Relaxed structures from a DFT study of hexafluoroacetylacetone (enol) adsorbed on θ-TaN(0001), with a full layer of NH in the places of the next N

They can include metastable forms and reference structures, such as a clean host or a free molecule. Learned potentials proposed many of the starting structures, and made any amorphous part.

A slab (C5F6H14N48O2Ta48), relaxed in r2SCAN+rVV10 with the first 36 atoms held:
123
Lattice="10.1499 0 0 -5.0749 8.79 0 0 0 32" pbc="T T F"
Ta 0 0 5
Ta 5.075 0 5
Ta 2.537 1.465 5
Ta 7.612 1.465 5
Ta 0 2.93 5
Ta 5.075 2.93 5
Ta -2.537 4.395 5
Ta 2.537 4.395 5
Ta 0 5.86 5
Ta 5.075 5.86 5
Ta -2.537 7.325 5
Ta 2.537 7.325 5
N 3.383 0 6.44
N 8.458 0 6.44
N 0.846 1.465 6.44
N 5.921 1.465 6.44
N -1.692 2.93 6.44
N 3.383 2.93 6.44
N 0.846 4.395 6.44
N 5.921 4.395 6.44
N -1.692 5.86 6.44
N 3.383 5.86 6.44
N -4.229 7.325 6.44
N 0.846 7.325 6.44
Ta 0 0 7.88
Ta 5.075 0 7.88
Ta 2.537 1.465 7.88
Ta 7.612 1.465 7.88
Ta 0 2.93 7.88
Ta 5.075 2.93 7.88
Ta -2.537 4.395 7.88
Ta 2.537 4.395 7.88
Ta 0 5.86 7.88
Ta 5.075 5.86 7.88
Ta -2.537 7.325 7.88
Ta 2.537 7.325 7.88
N 3.383 -0.001 9.313
N 8.458 0 9.312
N 0.846 1.464 9.313
N 5.92 1.465 9.313
N -1.692 2.93 9.313
N 3.383 2.929 9.313
N 0.845 4.395 9.313
N 5.921 4.394 9.313
N -1.692 5.859 9.313
N 3.383 5.859 9.313
N -4.229 7.324 9.313
N 0.845 7.325 9.313
Ta 5.074 -0.001 10.77
Ta 2.537 1.464 10.771
Ta 7.611 1.464 10.769
Ta -0.001 2.928 10.769
Ta 5.074 2.929 10.771
Ta 2.537 4.393 10.77
Ta 7.612 4.394 10.771
Ta 0 5.859 10.77
Ta 5.074 5.858 10.77
Ta -2.538 7.324 10.77
Ta 2.537 7.323 10.769
Ta 5.074 8.788 10.769
N 3.382 -0.001 12.175
N 0.844 1.462 12.174
N 5.92 1.465 12.175
N 3.382 2.929 12.176
N 8.457 2.929 12.174
N 0.845 4.395 12.174
N 5.921 4.394 12.176
N -1.69 5.859 12.176
N 3.383 5.857 12.173
N -4.229 7.324 12.174
N 0.847 7.325 12.174
N 3.382 8.789 12.173
Ta 5.073 0.001 13.638
Ta 2.535 1.463 13.639
Ta 7.611 1.464 13.636
Ta 0 2.924 13.635
Ta 5.072 2.931 13.643
Ta -2.537 4.394 13.64
Ta 2.535 4.392 13.639
Ta 0.004 5.863 13.641
Ta 5.074 5.857 13.637
Ta -2.536 7.322 13.639
Ta 2.538 7.32 13.634
Ta 5.071 8.784 13.637
N 3.383 0.002 14.87
N 8.453 0.004 14.863
N 0.843 1.461 14.865
N 5.922 1.465 14.87
N -1.691 2.932 14.867
N 3.382 2.929 14.872
N 0.836 4.391 14.862
N 5.923 4.396 14.872
N -1.692 5.859 14.871
N 3.384 5.861 14.864
N -4.225 7.326 14.864
N 0.845 7.333 14.866
H 3.385 0.009 15.882
H 8.429 0.005 15.874
H 0.827 1.456 15.876
H 5.939 1.455 15.883
H -1.682 2.935 15.878
H 3.373 2.925 15.884
H 0.779 4.408 15.87
H 5.934 4.416 15.884
H 3.383 5.827 15.879
H -1.675 5.853 15.884
H -4.212 7.335 15.874
H 0.903 7.376 15.877
F 0.009 2.799 17.692
F 4.525 8.209 17.749
F 5.259 6.169 17.881
O 1.99 7.335 17.895
O 0.346 5.413 18.042
H 0.733 6.345 17.951
C 2.902 6.498 18.092
F 2.091 2.38 18.151
C 1.404 4.634 18.191
C 2.691 5.099 18.216
C 4.319 7.026 18.336
C 1.056 3.188 18.438
H 3.517 4.42 18.365
F 0.725 2.983 19.723
F 4.535 7.185 19.654

A slab (C5F6H14N48O2Ta48), relaxed in r2SCAN+rVV10 with the first 36 atoms held:
123
Lattice="10.1499 0 0 -5.0749 8.79 0 0 0 32" pbc="T T F"
Ta 0 0 5
Ta 5.075 0 5
Ta 2.537 1.465 5
Ta 7.612 1.465 5
Ta 0 2.93 5
Ta 5.075 2.93 5
Ta -2.537 4.395 5
Ta 2.537 4.395 5
Ta 0 5.86 5
Ta 5.075 5.86 5
Ta -2.537 7.325 5
Ta 2.537 7.325 5
N 3.383 0 6.44
N 8.458 0 6.44
N 0.846 1.465 6.44
N 5.921 1.465 6.44
N -1.692 2.93 6.44
N 3.383 2.93 6.44
N 0.846 4.395 6.44
N 5.921 4.395 6.44
N -1.692 5.86 6.44
N 3.383 5.86 6.44
N -4.229 7.325 6.44
N 0.846 7.325 6.44
Ta 0 0 7.88
Ta 5.075 0 7.88
Ta 2.537 1.465 7.88
Ta 7.612 1.465 7.88
Ta 0 2.93 7.88
Ta 5.075 2.93 7.88
Ta -2.537 4.395 7.88
Ta 2.537 4.395 7.88
Ta 0 5.86 7.88
Ta 5.075 5.86 7.88
Ta -2.537 7.325 7.88
Ta 2.537 7.325 7.88
N 3.383 0 9.313
N 8.458 -0.001 9.313
N 0.846 1.464 9.313
N 5.92 1.464 9.313
N 3.383 2.929 9.313
N 8.458 2.929 9.313
N 0.846 4.395 9.313
N 5.921 4.394 9.313
N -1.692 5.86 9.313
N 3.383 5.86 9.313
N -4.229 7.324 9.313
N 0.845 7.325 9.313
Ta 2.537 1.464 10.77
Ta 7.611 1.463 10.77
Ta -0.001 2.929 10.769
Ta 5.074 2.929 10.77
Ta 2.537 4.394 10.77
Ta 7.612 4.394 10.77
Ta -0.001 5.859 10.771
Ta 5.075 5.858 10.77
Ta -2.538 7.324 10.77
Ta 2.537 7.323 10.77
Ta -0.001 8.789 10.77
Ta 5.074 8.788 10.77
N 3.382 0 12.175
N 0.845 1.464 12.173
N 5.92 1.464 12.175
N 3.382 2.93 12.175
N 8.457 2.928 12.173
N 0.845 4.394 12.174
N 5.921 4.393 12.175
N -1.69 5.859 12.175
N 3.384 5.859 12.175
N -4.23 7.324 12.174
N 0.845 7.324 12.175
N 3.382 8.789 12.175
Ta 10.148 -0.001 13.637
Ta 2.535 1.464 13.64
Ta 7.609 1.462 13.639
Ta -0.001 2.928 13.632
Ta 5.073 2.928 13.638
Ta 2.537 4.395 13.639
Ta 7.613 4.392 13.638
Ta 0.002 5.857 13.642
Ta 5.078 5.857 13.638
Ta -2.538 7.324 13.636
Ta 2.537 7.322 13.637
Ta -0.004 8.788 13.638
N 3.383 0.001 14.871
N 8.46 0.001 14.87
N 0.845 1.468 14.868
N 5.922 1.465 14.871
N -1.689 2.928 14.865
N 3.383 2.931 14.87
N 0.846 4.391 14.864
N 5.922 4.394 14.867
N -1.695 5.862 14.865
N 3.388 5.863 14.864
N -4.228 7.329 14.866
N 0.847 7.332 14.868
H 3.383 0.006 15.883
H 8.463 0 15.883
H 0.839 1.488 15.881
H 5.926 1.477 15.883
H -1.651 2.932 15.876
H 3.381 2.95 15.883
H 0.825 4.349 15.876
H 5.933 4.383 15.879
H -1.697 5.893 15.875
H 3.391 5.87 15.875
H -4.245 7.354 15.876
H 0.868 7.373 15.877
F 1.939 5.596 17.71
F 5.112 5.907 17.703
H -1.935 4.026 17.895
O -0.385 4.284 17.877
O 7.256 4.35 18.006
C -0.384 5.501 18.182
F 0.96 7.477 18.182
C -2.768 5.635 18.273
C 0.973 6.153 18.449
C -1.558 6.275 18.367
F -3.971 7.654 18.429
C 6.069 6.321 18.55
H -1.508 7.326 18.606
F 1.317 6.014 19.741
F 5.639 6.058 19.794

A slab (C5F6H14N48O2Ta48), relaxed in r2SCAN+rVV10 with the first 36 atoms held:
123
Lattice="10.1499 0 0 -5.0749 8.79 0 0 0 32" pbc="T T F"
Ta 0 0 5
Ta 5.075 0 5
Ta 2.537 1.465 5
Ta 7.612 1.465 5
Ta 0 2.93 5
Ta 5.075 2.93 5
Ta -2.537 4.395 5
Ta 2.537 4.395 5
Ta 0 5.86 5
Ta 5.075 5.86 5
Ta -2.537 7.325 5
Ta 2.537 7.325 5
N 3.383 0 6.44
N 8.458 0 6.44
N 0.846 1.465 6.44
N 5.921 1.465 6.44
N -1.692 2.93 6.44
N 3.383 2.93 6.44
N 0.846 4.395 6.44
N 5.921 4.395 6.44
N -1.692 5.86 6.44
N 3.383 5.86 6.44
N -4.229 7.325 6.44
N 0.846 7.325 6.44
Ta 0 0 7.88
Ta 5.075 0 7.88
Ta 2.537 1.465 7.88
Ta 7.612 1.465 7.88
Ta 0 2.93 7.88
Ta 5.075 2.93 7.88
Ta -2.537 4.395 7.88
Ta 2.537 4.395 7.88
Ta 0 5.86 7.88
Ta 5.075 5.86 7.88
Ta -2.537 7.325 7.88
Ta 2.537 7.325 7.88
N 3.383 0 9.313
N 0.845 1.464 9.312
N 5.92 1.464 9.313
N 3.383 2.93 9.313
N 8.458 2.929 9.313
N 0.846 4.395 9.313
N 5.921 4.394 9.313
N -1.692 5.859 9.313
N 3.383 5.86 9.313
N -4.229 7.324 9.313
N 0.846 7.325 9.313
N 3.383 8.789 9.313
Ta 2.537 1.464 10.769
Ta 7.611 1.463 10.77
Ta 0 2.929 10.769
Ta 5.075 2.929 10.77
Ta 2.537 4.394 10.77
Ta 7.612 4.393 10.77
Ta -0.001 5.859 10.77
Ta 5.075 5.858 10.771
Ta -2.538 7.324 10.77
Ta 2.537 7.323 10.771
Ta -0.001 8.788 10.771
Ta 5.074 8.788 10.769
N 3.382 0.001 12.174
N 0.845 1.464 12.173
N 5.92 1.463 12.175
N -1.69 2.927 12.174
N 3.384 2.929 12.174
N 0.845 4.396 12.173
N 5.923 4.394 12.176
N -1.693 5.858 12.174
N 3.384 5.859 12.176
N 0.845 7.324 12.176
N 5.92 7.324 12.175
N 3.383 8.788 12.175
Ta 2.533 1.467 13.637
Ta 7.611 1.459 13.638
Ta 0.001 2.931 13.634
Ta 5.076 2.929 13.638
Ta -2.533 4.387 13.641
Ta 2.537 4.394 13.637
Ta -0.002 5.859 13.639
Ta 5.075 5.857 13.64
Ta -2.536 7.326 13.635
Ta 2.535 7.321 13.643
Ta -0.003 8.788 13.639
Ta 5.074 8.786 13.636
N 3.381 0.005 14.865
N 8.46 0.002 14.87
N 0.841 1.462 14.863
N 5.92 1.465 14.87
N 3.388 2.931 14.864
N 8.458 2.923 14.866
N 0.847 4.394 14.864
N 5.921 4.397 14.871
N -1.701 5.864 14.862
N 3.386 5.86 14.872
N -4.228 7.324 14.867
N 0.845 7.327 14.873
H 3.364 0.02 15.877
H 8.477 0.024 15.882
H 0.815 1.469 15.874
H 5.923 1.469 15.882
H -1.634 2.888 15.877
H 3.403 2.931 15.874
H 0.846 4.438 15.878
H 5.939 4.413 15.884
H -1.76 5.857 15.87
H 3.396 5.85 15.884
H -4.218 7.333 15.879
H 0.837 7.341 15.885
F 2.02 2.024 17.745
F -2.495 7.434 17.691
O -0.515 2.897 17.893
F 2.754 4.063 17.883
H -1.773 3.888 17.951
O -2.159 4.819 18.042
C 0.396 3.734 18.092
C 0.186 5.133 18.217
C -1.102 5.598 18.192
F -0.414 7.852 18.156
C 1.813 3.205 18.336
H 1.011 5.811 18.367
C -1.45 7.044 18.439
F 2.028 3.043 19.653
F -1.785 7.248 19.723

A slab (C5F6H14N48O2Ta48), relaxed in r2SCAN+rVV10 with the first 36 atoms held:
123
Lattice="10.1499 0 0 -5.0749 8.79 0 0 0 32" pbc="T T F"
Ta 0 0 5
Ta 5.075 0 5
Ta 2.537 1.465 5
Ta 7.612 1.465 5
Ta 0 2.93 5
Ta 5.075 2.93 5
Ta -2.537 4.395 5
Ta 2.537 4.395 5
Ta 0 5.86 5
Ta 5.075 5.86 5
Ta -2.537 7.325 5
Ta 2.537 7.325 5
N 3.383 0 6.44
N 8.458 0 6.44
N 0.846 1.465 6.44
N 5.921 1.465 6.44
N -1.692 2.93 6.44
N 3.383 2.93 6.44
N 0.846 4.395 6.44
N 5.921 4.395 6.44
N -1.692 5.86 6.44
N 3.383 5.86 6.44
N -4.229 7.325 6.44
N 0.846 7.325 6.44
Ta 0 0 7.88
Ta 5.075 0 7.88
Ta 2.537 1.465 7.88
Ta 7.612 1.465 7.88
Ta 0 2.93 7.88
Ta 5.075 2.93 7.88
Ta -2.537 4.395 7.88
Ta 2.537 4.395 7.88
Ta 0 5.86 7.88
Ta 5.075 5.86 7.88
Ta -2.537 7.325 7.88
Ta 2.537 7.325 7.88
N 3.383 0 9.313
N 8.458 -0.001 9.313
N 0.846 1.464 9.313
N 5.92 1.464 9.313
N -1.692 2.929 9.313
N 3.383 2.929 9.313
N 0.845 4.395 9.313
N 5.92 4.395 9.312
N -1.692 5.86 9.313
N 3.383 5.86 9.313
N -4.229 7.325 9.313
N 0.845 7.324 9.313
Ta 2.537 1.464 10.771
Ta 7.612 1.463 10.77
Ta 0 2.928 10.77
Ta 5.075 2.928 10.769
Ta 2.537 4.394 10.769
Ta 7.612 4.393 10.769
Ta -0.001 5.858 10.77
Ta 5.074 5.859 10.769
Ta -2.538 7.324 10.77
Ta 2.536 7.324 10.77
Ta -0.001 8.788 10.77
Ta 5.074 8.789 10.771
N 3.383 0 12.175
N 0.845 1.465 12.176
N 5.92 1.463 12.174
N -1.69 2.928 12.173
N 3.385 2.929 12.174
N 0.845 4.395 12.174
N 5.921 4.395 12.173
N -1.694 5.858 12.174
N 3.383 5.859 12.175
N -4.23 7.325 12.175
N 0.844 7.322 12.176
N 3.383 8.789 12.175
Ta 10.148 0.001 13.643
Ta 2.537 1.465 13.639
Ta 7.613 1.463 13.638
Ta 0 2.93 13.638
Ta 5.079 2.929 13.637
Ta 2.539 4.39 13.635
Ta 7.614 4.39 13.634
Ta -0.007 5.857 13.642
Ta 5.073 5.859 13.636
Ta -2.54 7.325 13.638
Ta 2.535 7.323 13.639
Ta -0.001 8.786 13.639
N 3.384 0.002 14.87
N 8.458 0 14.872
N 0.849 1.467 14.872
N 5.92 1.463 14.864
N -1.692 2.931 14.864
N 3.389 2.932 14.865
N 0.854 4.402 14.862
N 5.922 4.402 14.863
N -1.696 5.865 14.866
N 3.383 5.862 14.866
N -4.228 7.325 14.87
N 0.849 7.326 14.871
H 3.386 0.009 15.882
H 8.444 0.006 15.884
H 0.864 1.478 15.884
H 5.915 1.463 15.875
H -1.651 2.921 15.879
H 3.411 2.948 15.876
H 5.941 4.428 15.874
H 0.875 4.46 15.87
H -1.754 5.84 15.877
H 3.385 5.861 15.878
H -4.218 7.31 15.883
H 0.855 7.312 15.884
F 2.684 4.364 17.69
F 5.899 3.12 17.752
F 7.308 1.472 17.875
O -2.239 4.889 17.899
O 0.245 5.369 18.046
H -0.756 5.494 17.955
C -1.961 3.683 18.095
F 2.017 2.351 18.162
C -0.641 3.175 18.218
C 0.399 4.065 18.194
C 7.03 2.711 18.337
H -0.458 2.122 18.367
C 1.828 3.652 18.442
F 6.787 2.596 19.654
F 2.173 3.846 19.725

A slab (C5F6H14N48O2Ta48), relaxed in rev-vdW-DF2 with the first 36 atoms held:
123
Lattice="10.1844 0 0 -5.0922 8.8199 0 0 0 32.1088" pbc="T T F"
Ta 0 0 5.017
Ta 5.092 0 5.017
Ta 2.546 1.47 5.017
Ta 7.638 1.47 5.017
Ta 0 2.94 5.017
Ta 5.092 2.94 5.017
Ta -2.546 4.41 5.017
Ta 2.546 4.41 5.017
Ta 0 5.88 5.017
Ta 5.092 5.88 5.017
Ta -2.546 7.35 5.017
Ta 2.546 7.35 5.017
N 3.394 0 6.462
N 8.487 0 6.462
N 0.849 1.47 6.462
N 5.941 1.47 6.462
N -1.698 2.94 6.462
N 3.395 2.94 6.462
N 0.849 4.41 6.462
N 5.941 4.41 6.462
N -1.698 5.88 6.462
N 3.394 5.88 6.462
N -4.243 7.35 6.462
N 0.849 7.35 6.462
Ta 0 0 7.907
Ta 5.092 0 7.907
Ta 2.546 1.47 7.907
Ta 7.638 1.47 7.907
Ta 0 2.94 7.907
Ta 5.092 2.94 7.907
Ta -2.546 4.41 7.907
Ta 2.546 4.41 7.907
Ta 0 5.88 7.907
Ta 5.092 5.88 7.907
Ta -2.546 7.35 7.907
Ta 2.546 7.35 7.907
N 3.395 0 9.345
N 8.487 0 9.344
N 0.849 1.47 9.345
N 5.941 1.47 9.345
N -1.698 2.94 9.345
N 3.395 2.94 9.345
N 0.848 4.41 9.345
N 5.941 4.41 9.345
N -1.697 5.88 9.345
N 3.395 5.879 9.344
N -4.243 7.349 9.345
N 0.848 7.35 9.345
Ta 5.092 0 10.806
Ta 2.546 1.469 10.807
Ta 7.638 1.47 10.806
Ta -0.001 2.939 10.806
Ta 5.092 2.94 10.807
Ta -2.546 4.41 10.807
Ta 2.546 4.409 10.806
Ta 0 5.88 10.806
Ta 5.092 5.879 10.806
Ta -2.546 7.349 10.807
Ta 2.546 7.349 10.805
Ta 5.092 8.819 10.806
N 3.394 0 12.216
N 8.486 0 12.213
N 0.848 1.469 12.214
N 5.941 1.471 12.215
N -1.698 2.94 12.215
N 3.395 2.94 12.217
N 0.848 4.411 12.214
N 5.942 4.41 12.216
N -1.695 5.88 12.216
N 3.395 5.878 12.214
N -4.243 7.349 12.215
N 0.85 7.351 12.214
Ta 5.092 0.002 13.682
Ta 2.544 1.469 13.683
Ta 7.638 1.471 13.68
Ta 0 2.937 13.679
Ta 5.091 2.941 13.687
Ta -2.546 4.41 13.684
Ta 2.544 4.408 13.683
Ta 0.003 5.883 13.685
Ta 5.092 5.878 13.682
Ta -2.545 7.349 13.684
Ta 2.547 7.347 13.678
Ta 5.09 8.816 13.68
N 3.395 0.003 14.921
N 8.483 0.004 14.912
N 0.847 1.468 14.915
N 5.943 1.471 14.921
N -1.696 2.942 14.918
N 3.394 2.939 14.923
N 0.842 4.408 14.913
N 5.943 4.412 14.923
N -1.698 5.88 14.922
N 3.396 5.882 14.916
N -4.24 7.351 14.916
N 0.85 7.358 14.916
H 3.399 0.009 15.943
H 8.464 0.008 15.932
H 0.831 1.466 15.935
H 5.958 1.459 15.943
H -1.685 2.945 15.94
H 3.389 2.935 15.944
H 0.796 4.423 15.931
H 5.952 4.428 15.944
H -1.68 5.873 15.944
H 3.392 5.857 15.939
H -4.233 7.356 15.937
H 0.908 7.4 15.936
F 0.093 2.745 17.831
F 4.407 8.375 17.905
H 0.69 6.357 18.049
O 1.895 7.385 17.997
O 0.323 5.4 18.146
F 5.233 6.353 18.057
C 2.846 6.583 18.23
C 1.41 4.656 18.331
F 2.197 2.421 18.351
C 2.685 5.177 18.371
C 4.238 7.176 18.499
C 1.114 3.198 18.6
H 3.538 4.529 18.555
F 4.43 7.35 19.83
F 0.757 2.998 19.892

A slab (C5F6H14N48O2Ta48), relaxed in vdW-DF2 with the first 36 atoms held:
123
Lattice="10.427 0 0 -5.2135 9.03 0 0 0 32.8736" pbc="T T F"
Ta 0 0 5.137
Ta 5.214 0 5.137
Ta 2.606 1.505 5.137
Ta 7.82 1.505 5.137
Ta 0 3.01 5.137
Ta 5.214 3.01 5.137
Ta -2.606 4.515 5.137
Ta 2.606 4.515 5.137
Ta 0 6.02 5.137
Ta 5.213 6.02 5.137
Ta -2.606 7.525 5.137
Ta 2.606 7.525 5.137
N 3.475 0 6.616
N 8.689 0 6.616
N 0.869 1.505 6.616
N 6.083 1.505 6.616
N -1.738 3.01 6.616
N 3.475 3.01 6.616
N 0.869 4.515 6.616
N 6.083 4.515 6.616
N -1.738 6.02 6.616
N 3.475 6.02 6.616
N -4.345 7.525 6.616
N 0.869 7.525 6.616
Ta 0 0 8.095
Ta 5.214 0 8.095
Ta 2.606 1.505 8.095
Ta 7.82 1.505 8.095
Ta 0 3.01 8.095
Ta 5.214 3.01 8.095
Ta -2.606 4.515 8.095
Ta 2.606 4.515 8.095
Ta 0 6.02 8.095
Ta 5.213 6.02 8.095
Ta -2.606 7.525 8.095
Ta 2.606 7.525 8.095
N 3.475 -0.001 9.566
N 8.688 -0.001 9.566
N 0.869 1.504 9.566
N 6.082 1.505 9.566
N -1.738 3.01 9.566
N 3.475 3.009 9.566
N 0.868 4.514 9.566
N 6.082 4.514 9.566
N -1.738 6.019 9.566
N 3.475 6.019 9.566
N -4.344 7.524 9.566
N 0.868 7.525 9.566
Ta 5.213 -0.001 11.065
Ta 2.606 1.504 11.065
Ta 7.819 1.504 11.064
Ta -0.001 3.009 11.064
Ta 5.213 3.009 11.066
Ta 2.606 4.513 11.065
Ta 7.82 4.514 11.066
Ta 0 6.019 11.065
Ta 5.213 6.018 11.065
Ta -2.607 7.524 11.066
Ta 2.606 7.523 11.063
Ta 5.213 9.028 11.064
N 3.475 -0.001 12.507
N 0.868 1.502 12.505
N 6.082 1.504 12.507
N 3.475 3.009 12.508
N 8.688 3.009 12.506
N 0.868 4.515 12.505
N 6.083 4.514 12.507
N -1.737 6.019 12.508
N 3.475 6.017 12.505
N -4.344 7.523 12.505
N 0.87 7.525 12.505
N 3.474 9.029 12.504
Ta 5.212 0 14.011
Ta 2.604 1.503 14.011
Ta 7.819 1.504 14.009
Ta 0 3.005 14.006
Ta 5.212 3.01 14.015
Ta 2.604 4.512 14.011
Ta 7.82 4.513 14.013
Ta 0.003 6.023 14.013
Ta 5.213 6.017 14.009
Ta -2.606 7.522 14.013
Ta 2.607 7.521 14.007
Ta 5.211 9.024 14.008
N 8.685 0.002 15.249
N 0.861 4.511 15.249
N 3.475 0.002 15.259
N 0.866 1.5 15.25
N 6.084 1.504 15.259
N -1.735 3.011 15.256
N 3.475 3.008 15.261
N 6.083 4.516 15.261
N -1.738 6.018 15.261
N 3.477 6.019 15.252
N -4.343 7.525 15.254
N 0.869 7.531 15.254
H 3.477 0.008 16.276
H 8.675 0.01 16.265
H 0.85 1.499 16.266
H 6.096 1.492 16.276
H -1.721 3.01 16.274
H 3.472 2.996 16.278
H 0.811 4.517 16.262
H 6.09 4.53 16.278
H -1.73 6.008 16.278
H 3.484 5.996 16.269
H -4.343 7.524 16.271
H 0.914 7.567 16.271
F 0.249 2.696 18.201
F 4.339 8.575 18.332
F 5.231 6.547 18.374
O 1.852 7.494 18.403
H 0.543 6.32 18.465
O 0.297 5.355 18.554
C 2.815 6.714 18.645
F 2.399 2.492 18.707
C 1.46 4.692 18.742
C 2.697 5.292 18.792
C 4.213 7.336 18.89
C 1.258 3.209 18.983
H 3.574 4.69 18.972
F 4.46 7.465 20.237
F 0.919 2.949 20.288
